Relaxed surfaces of V3Si (Pm-3n)

Miller indices refer to the conventional cell with roughly a = 4.7 Å. A slab's termination, or an adsorbate's site, needn't be the most stable one. Unless it was free, the lattice is the bulk crystal's, which may come from another functional.

A (100) slab (12 Si and 36 V atoms, net moment 0.8 μB), relaxed in r2SCAN:
48
Lattice="6.615 0 0 0 6.615 0 0 0 28.5925" pbc="T T F"
V 1.654 1.654 7.246
V 4.093 0.823 8.545
V 5.83 2.485 8.545
Si 3.316 3.316 8.465
V 0.823 4.093 8.545
V 2.485 5.83 8.545
Si 6.606 6.606 8.465
V 4.961 4.961 9.453
V 1.654 1.654 9.559
V 5.787 0.827 10.787
V 4.136 2.481 10.787
Si 6.61 3.313 10.826
V 2.481 4.136 10.787
V 0.827 5.787 10.787
Si 3.313 6.61 10.826
V 4.961 4.961 11.941
V 1.654 1.654 11.975
V 4.137 0.827 13.122
V 5.785 2.48 13.122
Si 3.311 3.311 13.124
V 0.827 4.137 13.122
V 2.48 5.785 13.122
Si 6.612 6.612 13.124
V 1.654 1.654 14.298
V 4.961 4.961 14.295
Si 3.304 0.003 15.469
V 5.788 0.83 15.471
V 4.135 2.478 15.471
Si 0.003 3.304 15.469
V 2.478 4.135 15.471
V 0.83 5.788 15.471
V 4.961 4.961 16.617
V 1.654 1.654 16.651
Si 0.005 0.005 17.767
V 4.134 0.828 17.805
V 5.788 2.479 17.805
Si 3.302 3.302 17.767
V 0.828 4.134 17.805
V 2.479 5.788 17.805
V 4.961 4.961 19.033
V 1.654 1.654 19.14
V 5.792 0.785 20.047
V 4.13 2.522 20.047
V 2.522 4.13 20.047
V 0.785 5.792 20.047
Si 3.299 0.009 20.127
Si 0.009 3.299 20.127
V 4.961 4.961 21.346

A (100) slab (6 Si and 18 V atoms, net moment 3.8 μB), relaxed in r2SCAN with the first 8 atoms held:
24
Lattice="4.6775 0 0 0 4.6775 0 0 0 27.4231" pbc="T T F"
V 0 2.339 11.957
Si 0 0 13.127
V 2.339 1.169 13.127
V 2.339 3.508 13.127
V 0 2.339 14.296
V 1.169 0 15.466
V 3.508 0 15.466
Si 2.339 2.339 15.466
V 0 2.339 7.224
Si 0 0 8.435
V 2.339 1.199 8.526
V 2.339 3.478 8.526
V 0 2.339 9.527
V 1.171 0 10.77
V 3.506 0 10.77
Si 2.339 2.339 10.817
V 0 2.339 16.652
Si 0 0 17.766
V 2.339 1.167 17.79
V 2.339 3.51 17.79
V 0 2.339 19.121
V 1.167 0 20.024
V 3.511 0 20.024
Si 2.339 2.339 20.093

A (210) slab (20 Si and 60 V atoms, net moment 16.5 μB), relaxed in r2SCAN:
80
Lattice="4.6775 0 0 0 20.9184 0 0 0 25.0192" pbc="T T F"
Si 0 20.791 7.463
V 0 4.329 7.933
V 0 14.835 7.938
V 2.339 0.323 8.264
Si 2.339 3.048 8.343
V 2.339 5.653 8.293
V 2.339 10.774 8.279
Si 2.339 13.581 8.306
V 2.339 16.16 8.265
V 1.236 18.814 8.447
V 3.442 18.814 8.447
V 1.261 8.285 8.453
V 3.416 8.285 8.453
V 0 2.051 8.791
V 0 12.569 8.831
Si 0 6.266 9.487
Si 0 16.768 9.498
V 0 10.437 9.825
V 0 -0.001 9.954
V 2.339 11.975 10.299
V 2.339 1.517 10.372
V 1.18 4.157 10.401
V 3.498 4.157 10.401
V 2.339 6.785 10.394
V 1.161 14.626 10.389
V 3.517 14.626 10.389
V 2.339 17.264 10.407
Si 2.339 9.398 10.481
Si 2.339 19.871 10.497
V 0 8.36 10.934
V 0 18.814 10.997
Si 0 12.514 11.409
Si 0 2.081 11.455
V 0 6.278 12.03
V 0 16.746 12.047
V 2.339 13.091 12.442
V 1.168 0.006 12.53
V 3.51 0.006 12.53
V 2.339 2.636 12.468
Si 2.339 5.23 12.51
V 1.168 10.453 12.489
V 3.51 10.453 12.489
Si 2.339 15.689 12.51
V 2.339 7.824 12.551
V 2.339 18.287 12.577
V 0 4.181 12.989
V 0 14.631 12.973
Si 0 8.378 13.564
Si 0 18.863 13.61
V 0 12.564 14.022
V 0 2.1 14.086
Si 2.339 1.061 14.538
Si 2.339 11.507 14.522
V 2.339 3.674 14.625
V 1.18 6.303 14.618
V 3.498 6.303 14.618
V 2.339 8.942 14.648
V 2.339 14.114 14.612
V 1.161 16.752 14.63
V 3.517 16.752 14.63
V 2.339 19.402 14.721
V 0 10.46 15.066
V 0 0.022 15.194
Si 0 4.193 15.532
Si 0 14.609 15.521
V 0 8.408 16.229
V 0 18.809 16.188
V 1.261 2.174 16.566
V 3.416 2.174 16.566
V 1.236 12.563 16.572
V 3.442 12.563 16.572
V 2.339 4.806 16.726
Si 2.339 7.411 16.676
Si 2.339 17.796 16.713
V 2.339 20.603 16.74
V 2.339 10.137 16.756
V 2.339 15.217 16.754
V 0 6.13 17.086
V 0 16.542 17.081
Si 0 10.587 17.556

A (211) slab (12 Si and 36 V atoms, net moment 10.6 μB), relaxed in r2SCAN:
48
Lattice="6.615 0 0 0 8.1016 0 0 0 25.0627" pbc="T T F"
V 0.944 2.066 7.428
V 5.671 6.116 7.428
V 5.041 3.235 7.695
V 1.574 7.286 7.695
Si 3.379 1.266 7.856
Si 3.236 5.317 7.856
V 5.894 0.696 8.304
V 0.721 4.747 8.304
V 2.44 3.324 9.18
V 4.175 7.375 9.18
V 1.646 0.617 9.614
V 4.969 4.668 9.614
Si 6.61 2.678 9.738
Si 0.005 6.729 9.738
V 4.136 2.048 10.172
V 2.479 6.099 10.172
V 5.785 0.648 11.086
V 0.83 4.698 11.086
V 1.685 2.023 11.574
Si 3.301 4.049 11.584
V 4.93 6.074 11.574
Si 3.314 8.1 11.584
V 5.776 3.384 12.074
V 0.839 7.435 12.074
V 4.146 2.017 12.989
V 2.469 6.067 12.989
Si 0.007 1.352 13.478
V 1.622 3.378 13.488
Si 6.608 5.403 13.478
V 4.993 7.429 13.488
V 2.477 0.703 13.977
V 4.138 4.754 13.977
V 5.787 3.353 14.891
V 0.828 7.404 14.891
Si 3.312 2.723 15.325
Si 3.303 6.774 15.325
V 4.953 0.733 15.449
V 1.662 4.784 15.449
V 0.868 2.077 15.882
V 5.747 6.127 15.882
V 2.587 0.655 16.759
V 4.028 4.705 16.759
Si 0.071 0.084 17.206
Si 6.544 4.135 17.206
V 4.881 2.166 17.368
V 1.734 6.217 17.368
V 2.364 3.336 17.635
V 4.251 7.386 17.635

A (111) slab (16 Si and 48 V atoms, net moment 4.6 μB), relaxed in r2SCAN:
64
Lattice="6.615 0 0 0 11.4575 0 0 0 25.3622" pbc="T T F"
V 5.998 2.353 7.414
V 1.544 3.977 7.411
V 5.605 4.984 7.406
Si 3.266 5.772 8.065
Si 6.61 11.449 8.09
V 4.041 0.467 8.567
V 4.974 7.784 8.636
V 1.017 8.975 8.638
V 1.6 1.988 8.695
V 4.203 3.273 8.658
V 0.736 6.113 8.679
Si 6.59 3.797 9.436
Si 3.354 9.594 9.467
V 4.999 5.773 9.927
V 1.668 0.04 9.998
V 5.714 1.419 9.967
V 2.46 4.251 9.971
V 2.452 7.171 9.995
V 5.874 9.981 9.96
Si 3.304 1.907 10.706
Si 0.009 7.635 10.676
V 0.838 5.277 11.341
V 4.163 8.077 11.312
V 1.624 9.566 11.326
V 4.185 11.019 11.344
V 0.844 2.353 11.359
V 4.92 3.812 11.353
Si 0.011 0.004 12.026
Si 3.305 5.725 12.003
V 2.473 0.448 12.692
V 4.994 1.9 12.693
V 2.464 3.368 12.699
V 5.772 6.18 12.663
V 1.687 7.648 12.669
V 5.781 9.1 12.671
Si 3.318 9.544 13.336
Si 6.612 3.823 13.359
V 0.856 1.471 14.05
V 4.145 4.271 14.022
V 1.613 5.736 14.009
V 4.152 7.195 14.004
V 0.877 9.987 14.019
V 4.931 11.439 14.037
Si 3.316 1.913 14.686
Si 6.611 7.64 14.656
V 5.759 2.377 15.368
V 1.691 3.775 15.435
V 5.768 5.297 15.391
V 2.407 8.129 15.396
V 4.975 9.508 15.364
V 2.566 11.024 15.402
Si 3.282 5.751 15.926
Si 0.046 11.412 15.895
V 4.325 0.573 16.724
V 1.667 1.764 16.726
V 4.043 3.435 16.684
V 0.895 6.274 16.704
V 4.907 7.56 16.667
V 0.733 9.081 16.795
Si 6.574 3.776 17.297
Si 3.302 9.556 17.272
V 2.691 7.194 17.949
V 2.298 4.563 17.956
V 4.852 5.571 17.952

A (110) slab (8 Si and 24 V atoms, net moment 3.3 μB), relaxed in r2SCAN with the first 12 atoms held:
32
Lattice="4.6775 0 0 0 6.615 0 0 0 26.9631" pbc="T T F"
V 2.339 4.134 11.414
V 0 5.788 11.414
V 1.169 1.654 12.241
V 3.508 1.654 12.241
V 0 4.134 13.068
V 2.339 5.788 13.068
Si 0 0 13.895
Si 2.339 3.307 13.895
V 2.339 0.827 14.722
V 0 2.481 14.722
V 1.169 4.961 15.549
V 3.508 4.961 15.549
Si 0 0.114 7.483
Si 2.339 3.193 7.483
V 2.339 0.73 8.066
V 0 2.577 8.066
V 1.169 4.961 8.904
V 3.508 4.961 8.904
V 0 0.915 9.809
V 2.339 2.392 9.809
Si 0 3.332 10.597
Si 2.339 6.59 10.597
V 0 0.826 16.402
V 2.339 2.482 16.402
Si 0 3.328 17.151
Si 2.339 6.594 17.151
V 2.339 4.176 18.098
V 0 5.746 18.098
V 1.169 1.654 18.727
V 3.508 1.654 18.727
V 0 3.956 19.659
V 2.339 5.966 19.659

A (310) slab (14 Si and 42 V atoms, net moment 12.6 μB), relaxed in r2SCAN with the first 20 atoms held:
56
Lattice="4.6775 0 0 0 14.7915 0 0 0 24.5443" pbc="T T F"
Si 2.339 4.437 10.608
Si 0 11.833 10.608
V 0 3.328 10.978
V 2.339 7.026 10.978
V 1.169 9.614 11.348
V 3.508 9.614 11.348
V 0 1.109 11.717
V 2.339 12.203 11.717
Si 2.339 0 12.087
Si 0 7.396 12.087
V 2.339 2.589 12.457
V 0 13.682 12.457
V 1.169 5.177 12.827
V 3.508 5.177 12.827
V 2.339 7.766 13.197
V 0 11.463 13.197
Si 0 2.958 13.566
Si 2.339 10.354 13.566
V 0 9.245 13.936
V 2.339 12.943 13.936
V 2.339 10.697 7.228
V 0 14.516 7.424
Si 2.339 13.28 7.631
Si 0 5.785 7.788
V 2.339 1.043 7.922
V 0 12.215 8.068
V 1.232 3.683 8.457
V 3.445 3.683 8.457
V 2.339 6.135 8.647
V 0 10.042 8.824
Si 0 1.483 9.202
Si 2.339 8.832 9.17
V 2.339 11.42 9.42
V 0 7.724 9.455
V 1.169 14.045 9.854
V 3.509 14.045 9.854
V 2.339 1.856 10.189
V 0 5.562 10.278
V 1.17 0.749 14.317
V 3.507 0.749 14.317
V 2.339 3.336 14.736
V 0 7.056 14.702
Si 2.339 5.92 14.985
Si 0 13.313 14.968
V 0 4.76 15.414
V 2.339 8.633 15.573
V 1.241 11.131 15.716
V 3.436 11.131 15.716
V 0 2.547 16.113
V 2.339 13.765 16.207
Si 2.339 1.514 16.538
Si 0 8.983 16.506
V 0 0.286 16.727
V 2.339 4.189 16.94
V 1.094 6.764 17.043
V 3.583 6.764 17.043

A (221) slab (14 Si and 42 V atoms, net moment 7.1 μB), relaxed in r2SCAN with the first 21 atoms held:
56
Lattice="6.615 0 0 3.3075 9.9224 0 0 0 25.4741" pbc="T T F"
V 8.269 9.371 10.788
V 7.442 3.032 11.178
Si 6.615 5.512 11.178
V 5.788 7.993 11.178
V 4.961 1.654 11.568
V 0.827 0.276 11.957
V 2.481 5.237 11.957
Si 3.307 7.717 11.957
V 4.961 3.859 12.347
Si 3.307 0 12.737
V 2.481 2.481 12.737
V 7.442 7.442 12.737
V 4.961 6.064 13.127
Si 6.615 2.205 13.517
V 7.442 4.686 13.517
V 9.096 9.647 13.517
V 4.961 8.269 13.906
V 4.134 1.929 14.296
Si 3.307 4.41 14.296
V 2.481 6.891 14.296
V 1.654 0.551 14.686
V 6.004 2.113 7.402
V 1.597 0.429 7.809
V 3.91 4.183 8.068
V 8.957 9.25 8.053
Si 3.308 6.677 8.153
V 1.63 2.721 8.605
V 4.183 1.454 8.832
V 5.858 6.35 8.777
Si 6.624 8.837 8.97
V 1.663 4.919 9.265
V 5.737 3.6 9.547
V 4.061 8.592 9.585
Si 6.582 1.115 9.683
V 8.267 7.125 10.013
V 2.46 0.87 10.386
Si 3.319 3.33 10.448
V 4.207 5.796 10.359
V 5.701 4.147 15.076
Si 6.631 6.586 15.05
V 7.458 9.047 15.1
V 1.661 2.783 15.469
Si 3.331 8.808 15.783
V 5.855 1.327 15.877
V 4.217 6.349 15.853
V 8.254 4.951 16.259
Si 3.307 1.075 16.497
V 5.728 8.474 16.632
V 4.016 3.531 16.7
V 8.336 7.208 16.951
Si 6.532 3.263 17.263
V 0.979 0.671 17.423
V 5.884 5.726 17.458
V 8.335 9.48 17.679
Si 3.348 5.515 18.036
V 3.944 7.959 18.097

A (321) slab (18 Si and 54 V atoms, net moment 12.9 μB), relaxed in r2SCAN with the first 30 atoms held:
72
Lattice="8.1016 0 0 2.7005 10.1045 0 0 0 25.4985" pbc="T T F"
V 4.726 5.233 10.718
V 3.376 7.759 10.718
V 7.427 1.804 11.03
V 8.777 6.857 11.03
Si 5.401 9.383 11.03
Si 9.452 9.383 11.03
V 4.726 0.902 11.343
V 3.376 3.428 11.343
V 2.025 1.624 11.968
V 8.777 4.15 11.968
V 6.076 3.248 12.28
Si 2.701 5.774 12.28
Si 6.751 5.774 12.28
V 7.427 8.3 12.28
V 4.726 7.398 12.593
V 3.376 9.924 12.593
V 6.076 0.541 13.218
V 10.127 8.12 13.218
Si 4.051 2.165 13.531
Si 8.102 2.165 13.531
V 4.726 4.691 13.531
V 6.076 9.744 13.531
V 2.025 3.789 13.843
V 8.777 6.315 13.843
V 7.427 4.511 14.468
V 6.076 7.037 14.468
V 2.025 1.083 14.781
V 3.376 6.135 14.781
Si 4.051 8.661 14.781
Si 8.102 8.661 14.781
Si 3.887 0.012 7.395
V 4.758 2.4 7.389
V 6.243 7.534 7.426
Si 8.087 0.114 7.481
V 1.907 1.732 7.559
V 8.849 4.201 7.716
V 5.972 4.786 8.135
V 7.461 2.421 8.319
V 4.67 8.985 8.506
V 3.409 3.871 8.571
Si 4.031 6.505 8.559
Si 8.07 6.472 8.672
V 10.017 8.18 8.741
V 6.026 0.557 8.829
V 3.301 1.305 9.47
V 7.413 8.847 9.467
V 0.714 0.353 9.838
Si 1.343 2.886 9.845
Si 5.387 2.866 9.834
V 2.033 5.389 9.753
V 7.383 4.482 10.07
V 6.04 7.046 10.118
V 6.06 2.709 15.082
V 7.478 0.167 15.153
V 4.746 0.886 15.699
V 3.404 3.448 15.774
Si 5.409 5.057 15.948
V 8.774 2.593 16.022
Si 9.441 5.073 15.952
V 10.112 7.604 16.113
V 6.039 9.159 16.261
V 7.505 6.698 16.387
V 4.814 7.377 16.908
V 3.5 9.848 17.042
Si 2.76 1.397 17.184
Si 6.844 1.498 17.206
V 7.394 4.189 17.304
V 8.617 9.155 17.26
V 3.351 5.474 17.426
V 4.816 2.978 17.608
V 1.851 3.648 18.034
V 9.108 6.279 18.162

A (310) slab (28 Si and 84 V atoms, net moment 26.4 μB), relaxed in r2SCAN:
112
Lattice="4.6775 0 0 0 29.583 0 0 0 24.9141" pbc="T T F"
V 1.101 27.227 7.516
V 3.577 27.227 7.516
V 2.339 0.201 7.615
V 2.339 15.152 7.568
V 0 4.206 7.82
V 0 18.971 7.795
Si 2.339 2.935 8.009
Si 2.339 17.733 7.991
Si 0 10.188 8.149
Si 0 25.026 8.101
V 2.339 5.492 8.318
V 2.339 20.278 8.327
V 0 1.864 8.391
V 0 16.676 8.422
V 1.234 8.102 8.859
V 3.443 8.102 8.859
V 1.241 22.894 8.886
V 3.436 22.894 8.886
V 2.339 10.534 9.007
V 2.339 25.376 9.028
V 0 29.217 9.12
V 0 14.489 9.163
Si 2.339 13.262 9.482
Si 0 5.924 9.613
Si 0 20.707 9.597
Si 2.339 28.065 9.571
V 2.339 1.083 9.779
V 0 12.149 9.779
V 2.339 15.86 9.76
V 0 26.946 9.886
V 1.161 3.684 10.216
V 3.517 3.684 10.216
V 1.177 18.48 10.218
V 3.501 18.48 10.218
V 2.339 6.29 10.587
V 0 9.974 10.642
V 2.339 21.087 10.593
V 0 24.759 10.691
Si 0 1.458 10.951
Si 2.339 8.866 11.033
Si 0 16.275 10.976
Si 2.339 23.672 11.069
V 2.339 11.427 11.267
V 0 7.749 11.376
V 0 22.55 11.375
V 2.339 26.233 11.382
V 1.17 14.034 11.656
V 3.508 14.034 11.656
V 1.17 28.829 11.712
V 3.507 28.829 11.712
V 2.339 1.867 12.042
V 2.339 16.669 12.043
V 0 5.55 12.139
V 0 20.335 12.133
Si 0 11.837 12.42
Si 2.339 4.437 12.457
Si 2.339 19.229 12.457
Si 0 26.621 12.494
V 0 3.325 12.775
V 0 18.123 12.781
V 2.339 7.008 12.873
V 2.339 21.788 12.871
V 1.17 9.629 13.202
V 3.507 9.629 13.202
V 1.17 24.424 13.258
V 3.508 24.424 13.258
V 0 1.126 13.538
V 2.339 12.225 13.532
V 0 15.907 13.54
V 2.339 27.031 13.647
Si 2.339 14.786 13.845
Si 2.339 0.009 13.881
Si 0 22.183 13.938
Si 0 7.417 13.963
V 0 13.699 14.223
V 2.339 2.585 14.327
V 2.339 17.371 14.321
V 0 28.484 14.272
V 1.161 5.191 14.698
V 3.517 5.191 14.698
V 1.177 19.978 14.696
V 3.501 19.978 14.696
V 0 11.512 15.028
V 2.339 7.792 15.135
V 0 26.309 15.135
V 2.339 22.597 15.154
Si 0 2.951 15.301
Si 2.339 10.393 15.343
Si 0 17.751 15.317
Si 2.339 25.196 15.432
V 0 9.241 15.794
V 0 23.969 15.751
V 2.339 13.082 15.887
V 2.339 27.924 15.907
V 1.241 15.564 16.029
V 3.436 15.564 16.029
V 1.234 0.772 16.055
V 3.443 0.772 16.055
V 0 7.011 16.523
V 0 21.782 16.492
V 2.339 3.383 16.596
V 2.339 18.18 16.587
Si 0 13.432 16.813
Si 0 28.27 16.765
Si 2.339 5.94 16.905
Si 2.339 20.725 16.923
V 0 4.669 17.094
V 0 19.487 17.119
V 2.339 8.673 17.299
V 2.339 23.306 17.346
V 1.101 11.231 17.398
V 3.577 11.231 17.398
